Relaxed structures from a DFT study of one added water molecule (whole or as two hydroxyls) in amorphous In-Ga-Zn oxide (In:Ga:Zn = 4:1:1)

They can include metastable forms and reference structures, such as a clean host or a free molecule. Learned potentials proposed many of the starting structures, and made any amorphous part.

A periodic cell (Ga12H2In48O103Zn12), relaxed in r2SCAN:
177
Lattice="13.2307 0 0 0 13.2307 0 0 0 13.2307" pbc="T T T"
O 10.94 4.606 0.208
O 0.757 9.665 0.248
Ga 2.572 9.901 0.161
In 7.273 8.733 0.389
In 7.862 0.449 0.498
Ga 10.885 2.853 0.538
O 6.301 12.35 0.476
In 9.398 5.972 0.607
O 3.441 2.052 0.662
Ga 12.738 8.263 0.829
In 4.555 5.921 0.946
In 12.874 11.308 0.976
O 11.497 9.679 1.084
O 8.733 10.077 1.073
In 7.108 3.733 1.2
O 0.968 12.95 1.197
In 1.931 3.4 1.433
O 11.153 7.031 1.381
O 11.299 12.784 1.365
O 3.646 12.887 1.556
O 0.352 5.03 1.843
O 3.338 10.318 1.754
Zn 5.066 11.545 1.766
O 8.333 7.423 1.901
O 6.407 1.876 2.033
Ga 4.637 1.093 2.143
In 12.744 1.054 2.111
O 3.562 7.345 2.125
O 6.136 9.837 2.075
O 8.746 4.515 2.208
O 3.215 4.785 2.226
O 11.051 2.389 2.303
In 10.027 8.701 2.278
O 0.444 7.684 2.378
O 5.999 5.161 2.533
Zn 1.898 6.342 2.46
O 8.364 12.989 2.491
Zn 2.228 11.77 2.59
In 7.705 10.945 2.847
O 0.919 2.352 2.967
In 4.482 8.923 2.986
O 0.379 10.846 3.041
In 12.119 6.188 3.152
In 10.327 12.416 3.191
O 5.545 12.892 3.348
O 3.832 2.205 3.362
In 7.473 6.406 3.493
O 9.678 10.42 3.591
In 10.046 3.541 3.718
In 4.718 4.033 3.766
O 11.425 8.172 3.833
O 12.086 0.105 3.98
In 7.155 1.035 3.969
In 0.102 9.032 3.983
O 10.504 5.446 4.266
O 5.903 7.851 4.322
O 1.938 12.655 4.265
In 2.419 1.348 4.528
O 3.862 10.223 4.458
Zn 0.131 3.537 4.594
O 0.284 5.511 4.647
O 8.599 2.414 4.656
O 8.635 7.81 4.813
O 6.94 10.834 4.874
O 5.988 2.752 5.008
In 0.142 11.941 4.964
O 9.542 12.908 5.092
O 3.946 5.229 5.214
O 7.552 5.28 5.226
O 1.52 8.05 5.153
In 5.052 11.898 5.185
O 11.581 2.876 5.311
Zn 4.665 6.92 5.345
In 10.403 9.187 5.373
O 12.284 10.19 5.579
O 1.297 2.504 5.702
In 11.11 0.837 5.802
Ga 7.592 3.532 5.802
In 7.182 8.96 5.802
O 6.672 0.169 5.92
O 3.824 0.333 5.983
In 9.36 6.112 6.053
Ga 0.978 6.494 6.06
In 2.848 9.442 6.122
In 8.23 12.018 6.435
O 8.975 9.994 6.632
O 1.427 10.93 6.621
O 10.705 7.531 6.656
In 5.331 1.655 6.769
O 3.654 7.656 6.807
O 12.539 12.82 6.79
O 9.363 4.145 6.918
Zn 3.652 4.847 7.038
O 4.221 10.912 6.987
O 1.643 5.055 7.141
In 11.232 3.389 7.426
In 2.692 12.408 7.374
O 3.845 2.98 7.519
Zn 12.853 10.781 7.512
O 10.256 1.501 7.595
O 6.93 3.317 7.553
O 6.428 8.179 7.577
In 1.676 2.832 7.675
O 0.377 7.196 7.705
O 6.838 11.117 7.841
O 8.408 6.148 8.181
O 12.867 2.431 8.279
O 1.911 0.841 8.377
In 11.707 7.608 8.378
O 9.273 12.131 8.378
O 12.051 5.159 8.479
Zn 9.666 10.214 8.485
Ga 8.216 4.343 8.563
In 4.694 7.369 8.574
O 11.594 9.733 8.632
H 7.428 11.23 8.604
In 12.962 0.437 8.744
Ga 0.724 5.53 8.735
O 5.297 1.156 8.847
O 4.314 5.358 8.814
Ga 7.61 7.601 8.893
In 5.078 10.775 8.919
Zn 5.346 3.453 9.026
Ga 9.789 0.528 9.068
O 0.281 11.768 9.275
O 3.379 12.023 9.393
O 8.811 8.797 9.54
O 1.482 3.829 9.581
Zn 6.737 0.333 9.748
O 4.227 9.038 9.726
O 9.671 3.918 9.805
In 3.413 0.965 9.931
O 8.392 1.17 10.079
O 6.968 4.08 10.112
Ga 11.109 5.031 10.113
O 1.651 6.374 10.104
O 11.3 0.484 10.161
O 10.925 6.893 10.232
O 6.338 7.139 10.191
O 6.28 11.815 10.323
O 0.883 9.561 10.439
Zn 2.017 11.086 10.361
In 12.3 10.565 10.548
O 4.087 2.991 10.595
In 3.046 4.845 10.608
Ga 9.761 8.146 11.015
O 12.361 4.315 11.199
O 1.616 1.028 11.252
In 0.512 2.768 11.265
In 8.438 2.909 11.324
In 1.372 7.89 11.41
O 10.636 9.68 11.421
In 6.454 5.528 11.638
In 4.871 8.136 11.591
H 8.752 12.211 11.646
O 4.343 0.423 11.782
O 4.241 6.035 11.768
In 5.215 11.708 12.069
O 2.945 11.348 12.232
O 12.182 11.773 12.239
In 11.14 0.313 12.28
In 4.912 2.374 12.41
O 8.809 7.54 12.426
O 5.869 9.743 12.379
O 3.025 8.364 12.533
O 9.218 12.366 12.481
O 6.97 1.969 12.574
O 1.517 4.049 12.648
O 13.107 7.177 12.614
O 8.14 4.643 12.656
O 9.617 1.815 12.893
In 2.507 0.194 13.029
Zn 10.138 10.584 13.03
O 12.409 1.921 13.071
In 12.919 5.188 13.078
O 5.466 4.228 13.206
O 6.067 7.069 13.207

A periodic cell (Ga12H2In48O103Zn12), relaxed in HSE06:
177
Lattice="13.2307 0 0 0 13.2307 0 0 0 13.2307" pbc="T T T"
O 10.943 4.59 0.184
Ga 2.582 9.914 0.15
O 0.773 9.684 0.28
In 7.286 8.721 0.374
In 7.852 0.442 0.497
Ga 10.87 2.841 0.541
O 6.283 12.368 0.456
In 9.402 5.945 0.614
O 3.46 2.063 0.672
Ga 12.765 8.266 0.844
In 4.595 5.921 0.973
In 12.867 11.307 0.987
O 11.514 9.662 1.089
O 8.745 10.044 1.066
In 7.108 3.716 1.176
O 0.956 12.948 1.179
O 11.162 7.012 1.388
O 11.3 12.765 1.4
In 1.941 3.4 1.479
O 3.631 12.91 1.57
O 3.354 10.335 1.74
Zn 5.071 11.578 1.773
O 0.352 5.057 1.887
O 8.343 7.393 1.912
In 12.734 1.04 2.116
Ga 4.618 1.12 2.145
O 6.386 1.887 2.052
O 8.786 4.417 2.131
O 3.593 7.354 2.12
O 6.148 9.851 2.068
O 3.234 4.796 2.22
O 11.069 2.389 2.302
In 10.039 8.683 2.259
Zn 1.911 6.363 2.428
O 0.45 7.699 2.402
O 6.027 5.153 2.541
O 8.346 12.968 2.49
Zn 2.215 11.78 2.589
In 7.723 10.919 2.844
O 0.91 2.336 2.965
In 4.492 8.948 2.965
O 0.379 10.841 3.056
In 12.12 6.189 3.166
In 10.314 12.41 3.203
O 3.815 2.225 3.374
O 5.525 12.905 3.359
In 7.439 6.452 3.516
O 9.68 10.407 3.577
In 10.029 3.522 3.699
In 4.734 4.033 3.764
O 11.417 8.171 3.832
O 12.07 0.094 3.991
In 7.133 1.034 3.963
In 0.087 9.034 3.995
O 10.5 5.417 4.243
O 5.901 7.869 4.312
O 1.903 12.678 4.263
In 2.405 1.354 4.526
O 3.868 10.219 4.454
O 8.583 2.405 4.639
Zn 0.116 3.539 4.625
O 0.225 5.519 4.703
O 8.626 7.805 4.83
O 6.938 10.829 4.866
O 5.982 2.749 5.017
In 0.129 11.939 4.963
O 9.542 12.897 5.102
O 3.999 5.24 5.205
O 7.591 5.26 5.19
O 1.479 8.07 5.2
In 5.053 11.897 5.181
O 11.573 2.849 5.32
Zn 4.657 6.951 5.35
In 10.399 9.178 5.368
O 12.272 10.193 5.575
O 1.348 2.552 5.703
In 11.104 0.822 5.809
Ga 7.594 3.523 5.797
In 7.194 8.971 5.804
O 6.661 0.163 5.912
O 3.814 0.331 5.974
In 9.377 6.088 6.032
Ga 0.934 6.506 6.092
In 2.837 9.467 6.109
In 8.218 12.016 6.429
O 8.982 10.006 6.616
O 1.428 10.947 6.626
O 10.691 7.524 6.652
In 5.311 1.647 6.753
O 3.676 7.715 6.802
O 12.536 12.817 6.793
O 9.382 4.137 6.919
Zn 3.637 4.835 7.01
O 4.21 10.934 6.976
O 1.642 5.077 7.16
In 11.239 3.371 7.421
In 2.691 12.421 7.372
O 3.846 2.981 7.519
O 6.951 3.312 7.548
Zn 12.846 10.787 7.514
O 10.274 1.486 7.605
O 6.46 8.153 7.554
In 1.678 2.827 7.687
O 0.328 7.182 7.739
O 6.825 11.098 7.83
O 8.419 6.132 8.166
O 12.879 2.413 8.255
O 1.914 0.841 8.387
In 11.666 7.614 8.382
O 9.223 12.138 8.381
O 12.05 5.118 8.487
In 4.726 7.393 8.549
Zn 9.653 10.219 8.482
Ga 8.233 4.337 8.562
O 11.587 9.735 8.636
H 7.413 11.238 8.584
In 12.95 0.434 8.741
O 5.29 1.161 8.83
O 4.348 5.388 8.757
Ga 0.705 5.52 8.751
Ga 7.628 7.58 8.882
In 5.062 10.79 8.904
Zn 5.377 3.423 9.006
Ga 9.772 0.524 9.072
O 0.258 11.776 9.301
O 3.367 12.026 9.382
O 8.831 8.769 9.53
O 1.501 3.829 9.591
Zn 6.73 0.334 9.735
O 4.269 9.039 9.71
O 9.668 3.918 9.828
In 3.416 0.968 9.938
O 8.382 1.178 10.085
O 6.972 4.077 10.108
Ga 11.122 5.011 10.124
O 1.656 6.369 10.101
O 11.285 0.46 10.152
O 10.925 6.876 10.224
O 6.358 7.139 10.181
O 6.249 11.822 10.306
Zn 2.002 11.106 10.37
In 3.114 4.88 10.495
O 0.873 9.572 10.49
O 4.1 3.002 10.587
In 12.29 10.557 10.558
Ga 9.763 8.127 11.018
O 12.397 4.332 11.206
O 1.638 1.053 11.275
In 0.547 2.792 11.304
In 8.426 2.914 11.331
In 1.381 7.878 11.402
O 10.637 9.658 11.415
In 6.452 5.532 11.625
In 4.885 8.14 11.579
O 4.266 6.042 11.713
H 8.739 12.211 11.659
O 4.35 0.439 11.779
In 5.217 11.706 12.058
O 2.961 11.368 12.234
In 11.127 0.316 12.265
O 12.108 11.747 12.262
In 4.904 2.393 12.408
O 8.826 7.528 12.44
O 5.886 9.741 12.368
O 3.033 8.393 12.495
O 9.201 12.37 12.49
O 6.963 1.994 12.612
O 8.127 4.656 12.637
O 1.46 4.012 12.746
O 13.165 7.165 12.654
O 9.6 1.808 12.894
In 2.522 0.206 13.039
Zn 10.163 10.588 13.024
O 12.374 1.893 13.06
In 12.913 5.186 13.118
O 5.465 4.243 13.206
O 6.061 7.076 13.2

A periodic cell (Ga12H2In48O103Zn12), relaxed in r2SCAN:
177
Lattice="13.2307 0 0 0 13.2307 0 0 0 13.2307" pbc="T T T"
O 6.045 7.121 0.007
Ga 2.567 9.939 0.165
In 8.069 0.289 0.286
O 0.758 9.685 0.283
O 6.367 12.355 0.294
O 10.969 4.651 0.357
In 7.268 8.795 0.405
Ga 10.931 2.864 0.507
O 3.414 2.134 0.567
In 9.389 6.011 0.656
Ga 12.692 8.325 0.88
In 4.566 5.938 0.981
In 12.919 11.352 0.979
In 7.118 3.7 1.173
O 11.5 9.773 1.208
O 8.703 10.125 1.153
O 1.056 12.968 1.256
O 11.114 7.124 1.43
O 11.387 12.808 1.381
In 1.882 3.466 1.452
Zn 5.133 11.639 1.635
O 3.729 12.985 1.592
O 3.372 10.411 1.725
O 0.363 5.099 1.877
O 8.32 7.464 1.945
Ga 4.478 1.356 1.982
In 12.764 1.078 2.117
O 6.141 9.869 2.054
O 6.197 2.043 2.186
O 8.704 4.532 2.207
O 3.217 4.814 2.208
O 3.576 7.37 2.203
O 11.025 2.381 2.283
Zn 1.883 6.413 2.433
O 0.399 7.731 2.444
In 9.983 8.785 2.362
O 8.418 13.093 2.399
O 5.985 5.194 2.533
Zn 2.259 11.804 2.62
In 7.612 11.078 2.923
O 0.884 2.413 2.992
In 4.486 9.006 2.968
O 0.406 10.847 3.098
In 10.331 12.453 3.146
In 12.067 6.25 3.182
O 5.875 12.586 3.31
O 3.724 2.25 3.38
In 7.449 6.428 3.495
In 10.019 3.56 3.679
In 4.738 4.019 3.748
O 9.597 10.5 3.688
In 7.132 1.068 3.898
O 11.353 8.231 3.929
O 12.099 0.128 3.988
In 0.051 9.055 4.059
O 10.419 5.485 4.238
O 1.918 12.701 4.276
O 5.881 7.891 4.357
O 3.809 10.269 4.452
In 2.354 1.388 4.578
O 8.557 2.454 4.638
Zn 0.101 3.6 4.615
O 0.145 5.565 4.738
O 8.59 7.871 4.912
O 5.953 2.752 5.028
O 6.936 10.79 5.036
In 0.14 11.952 4.977
O 9.553 12.99 5.041
In 5.061 11.907 5.137
O 3.891 5.187 5.196
O 7.516 5.296 5.209
Zn 4.595 6.867 5.217
O 11.553 2.929 5.309
O 1.467 8.066 5.264
In 10.328 9.265 5.494
O 1.295 2.612 5.74
O 12.253 10.22 5.661
In 11.136 0.886 5.776
Ga 7.555 3.553 5.797
O 6.642 0.168 5.904
O 3.827 0.322 5.947
In 7.108 8.921 5.905
In 9.332 6.143 6.048
In 2.87 9.435 6.123
Ga 0.814 6.547 6.154
In 8.248 12.074 6.322
O 1.483 10.932 6.641
O 10.652 7.567 6.721
In 5.302 1.666 6.764
O 3.863 7.737 6.783
O 8.899 10.101 6.836
O 12.531 12.845 6.782
O 9.345 4.219 6.963
Zn 3.584 4.857 7.028
O 4.375 10.913 6.978
O 1.599 5.153 7.205
In 11.219 3.419 7.431
In 2.757 12.399 7.392
O 3.826 2.994 7.548
Zn 12.854 10.812 7.547
O 10.245 1.534 7.563
O 6.909 3.328 7.555
In 1.648 2.856 7.733
O 0.211 7.252 7.805
O 6.43 8.714 7.918
O 8.025 6.206 8.004
O 12.849 2.41 8.29
O 8.667 12.433 8.347
O 1.951 0.84 8.366
O 12.04 5.099 8.511
In 11.536 7.799 8.5
Ga 8.154 4.419 8.554
In 4.748 7.337 8.61
In 12.965 0.424 8.736
O 11.46 9.946 8.706
O 5.336 1.042 8.781
O 4.291 5.361 8.802
Ga 0.653 5.595 8.792
Zn 9.447 10.424 8.756
In 5.049 10.527 8.877
Ga 9.698 0.626 9.044
Zn 5.342 3.508 9
Ga 7.647 7.676 8.989
O 0.348 11.776 9.244
Zn 6.932 0.153 9.358
O 9.177 8.503 9.45
O 3.434 11.951 9.385
O 1.458 3.839 9.623
O 9.61 4.038 9.804
O 4.077 8.927 9.77
In 3.473 0.95 9.896
O 11.227 0.3 10.05
O 8.332 1.271 10.089
O 6.932 4.131 10.124
Ga 11.132 5.019 10.144
O 6.274 11.665 10.055
O 1.6 6.365 10.181
O 6.351 7.195 10.234
Zn 2.015 11.088 10.341
O 11.09 6.868 10.371
O 0.872 9.568 10.425
H 7.686 11.069 10.419
O 4.118 2.99 10.56
In 3.029 4.846 10.63
In 12.324 10.644 10.593
O 8.64 10.828 10.604
Ga 9.905 8.138 11.143
O 1.683 1.048 11.244
H 8.961 11.55 11.233
In 0.539 2.763 11.317
In 8.436 2.966 11.329
O 12.284 4.22 11.287
In 1.333 7.925 11.444
In 4.821 8.136 11.643
In 6.461 5.568 11.67
O 10.911 9.551 11.673
O 4.397 0.428 11.753
O 4.248 6.041 11.759
In 5.249 11.718 11.912
In 11.191 0.292 12.228
O 2.971 11.364 12.214
O 12.519 11.941 12.19
In 4.999 2.379 12.346
O 5.884 9.766 12.293
O 8.806 7.582 12.465
O 9.456 12.342 12.488
O 2.993 8.361 12.598
O 1.511 4.102 12.662
O 8.16 4.704 12.652
O 13.119 7.209 12.703
O 9.718 1.88 12.756
O 7.056 2.033 12.764
In 2.523 0.179 13.007
O 12.477 1.922 13.096
In 12.912 5.223 13.094
Zn 10.11 10.6 13.105
O 5.472 4.241 13.194

A periodic cell (Ga12H2In48O103Zn12), relaxed in HSE06:
177
Lattice="13.2307 0 0 0 13.2307 0 0 0 13.2307" pbc="T T T"
O 6.027 7.121 0.007
Ga 2.574 9.947 0.161
In 8.057 0.291 0.288
O 10.957 4.636 0.298
O 0.772 9.697 0.316
O 6.359 12.361 0.296
In 7.267 8.778 0.406
Ga 10.911 2.854 0.5
O 3.421 2.145 0.573
In 9.385 5.984 0.665
Ga 12.71 8.322 0.891
In 4.601 5.937 1.027
In 12.905 11.349 0.974
O 8.704 10.091 1.146
In 7.113 3.688 1.161
O 11.506 9.754 1.2
O 1.044 12.961 1.233
O 11.12 7.101 1.437
O 11.387 12.787 1.41
In 1.882 3.476 1.494
O 3.721 13.009 1.612
O 3.379 10.425 1.721
Zn 5.131 11.66 1.65
O 0.35 5.115 1.916
Ga 4.47 1.38 1.986
O 8.325 7.432 1.963
In 12.751 1.065 2.113
O 8.74 4.446 2.143
O 6.152 9.865 2.062
O 6.193 2.042 2.196
O 3.224 4.825 2.212
O 3.599 7.378 2.219
O 11.05 2.394 2.275
In 9.99 8.769 2.341
Zn 1.888 6.426 2.433
O 8.414 13.078 2.398
O 0.4 7.741 2.463
O 6.007 5.189 2.555
Zn 2.235 11.817 2.611
In 7.617 11.067 2.923
O 0.881 2.389 2.981
In 4.488 9.028 2.96
O 0.398 10.843 3.111
In 12.072 6.252 3.195
In 10.323 12.441 3.154
O 5.89 12.568 3.324
O 3.722 2.27 3.389
In 7.409 6.482 3.531
In 10.008 3.545 3.661
O 9.59 10.489 3.671
In 4.751 4.022 3.76
In 7.126 1.062 3.892
O 11.344 8.235 3.923
O 12.088 0.119 3.991
In 0.037 9.059 4.064
O 10.435 5.454 4.228
O 1.89 12.717 4.273
O 5.881 7.905 4.367
O 3.829 10.262 4.467
In 2.343 1.391 4.558
O 8.55 2.447 4.623
Zn 0.099 3.607 4.644
O 0.125 5.579 4.77
O 8.583 7.865 4.931
O 5.952 2.751 5.036
O 6.947 10.791 5.048
In 0.127 11.951 4.973
O 9.562 12.98 5.045
In 5.075 11.9 5.145
O 3.936 5.207 5.19
O 7.561 5.279 5.183
Zn 4.568 6.914 5.241
O 11.559 2.906 5.31
O 1.437 8.093 5.295
In 10.326 9.26 5.487
O 1.359 2.654 5.73
O 12.244 10.223 5.656
In 11.137 0.875 5.774
Ga 7.561 3.545 5.791
O 6.64 0.168 5.89
O 3.824 0.311 5.932
In 7.124 8.933 5.909
In 9.354 6.124 6.032
In 2.856 9.461 6.121
Ga 0.8 6.561 6.176
In 8.25 12.083 6.316
O 1.487 10.953 6.65
In 5.286 1.654 6.745
O 10.637 7.569 6.719
O 3.847 7.783 6.795
O 8.918 10.119 6.825
O 12.531 12.84 6.78
O 9.375 4.218 6.966
Zn 3.573 4.84 7.002
O 4.375 10.93 6.988
O 1.602 5.169 7.216
In 11.235 3.405 7.416
In 2.76 12.416 7.387
O 3.832 2.99 7.543
O 6.94 3.323 7.549
Zn 12.844 10.82 7.548
O 10.266 1.529 7.559
In 1.657 2.841 7.735
O 0.174 7.233 7.825
O 6.45 8.676 7.891
O 8.059 6.19 8.005
O 12.87 2.388 8.242
O 8.642 12.464 8.329
O 1.958 0.837 8.379
O 12.046 5.056 8.519
In 11.511 7.794 8.496
Ga 8.179 4.412 8.554
In 4.774 7.359 8.592
In 12.947 0.421 8.73
O 4.331 5.384 8.743
O 11.466 9.929 8.713
O 5.326 1.045 8.76
Ga 0.641 5.578 8.798
Zn 9.448 10.41 8.75
In 5.01 10.558 8.891
Ga 9.681 0.645 9.036
Zn 5.38 3.475 8.979
Ga 7.657 7.654 8.977
Zn 6.926 0.158 9.346
O 0.312 11.781 9.27
O 3.409 11.959 9.38
O 9.161 8.503 9.464
O 1.483 3.829 9.625
O 9.61 4.033 9.828
O 4.112 8.927 9.762
In 3.477 0.954 9.905
O 11.213 0.335 10.04
O 8.321 1.287 10.083
O 6.938 4.131 10.119
O 6.249 11.671 10.059
Ga 11.141 4.999 10.151
O 1.61 6.358 10.168
O 6.366 7.195 10.227
O 11.07 6.854 10.348
Zn 1.991 11.117 10.361
H 7.683 11.094 10.402
O 4.136 2.995 10.549
In 3.096 4.874 10.505
O 0.878 9.572 10.475
In 12.318 10.609 10.603
O 8.634 10.866 10.577
Ga 9.895 8.114 11.147
H 8.953 11.566 11.223
O 1.703 1.069 11.268
In 8.417 2.969 11.335
O 12.336 4.249 11.276
In 0.569 2.782 11.352
In 1.348 7.902 11.438
In 4.832 8.134 11.638
In 6.447 5.565 11.659
O 4.271 6.042 11.69
O 10.887 9.536 11.658
O 4.402 0.437 11.753
In 5.256 11.72 11.922
In 11.164 0.293 12.204
O 2.982 11.381 12.225
O 12.441 11.908 12.197
In 4.982 2.398 12.347
O 5.88 9.762 12.304
O 8.814 7.565 12.485
O 9.437 12.349 12.491
O 8.131 4.708 12.643
O 2.999 8.38 12.573
O 13.161 7.2 12.727
O 9.683 1.875 12.767
O 7.031 2.034 12.77
O 1.451 4.068 12.753
In 2.538 0.192 13.019
O 12.43 1.891 13.066
In 12.901 5.223 13.128
Zn 10.108 10.6 13.095
O 5.461 4.254 13.208
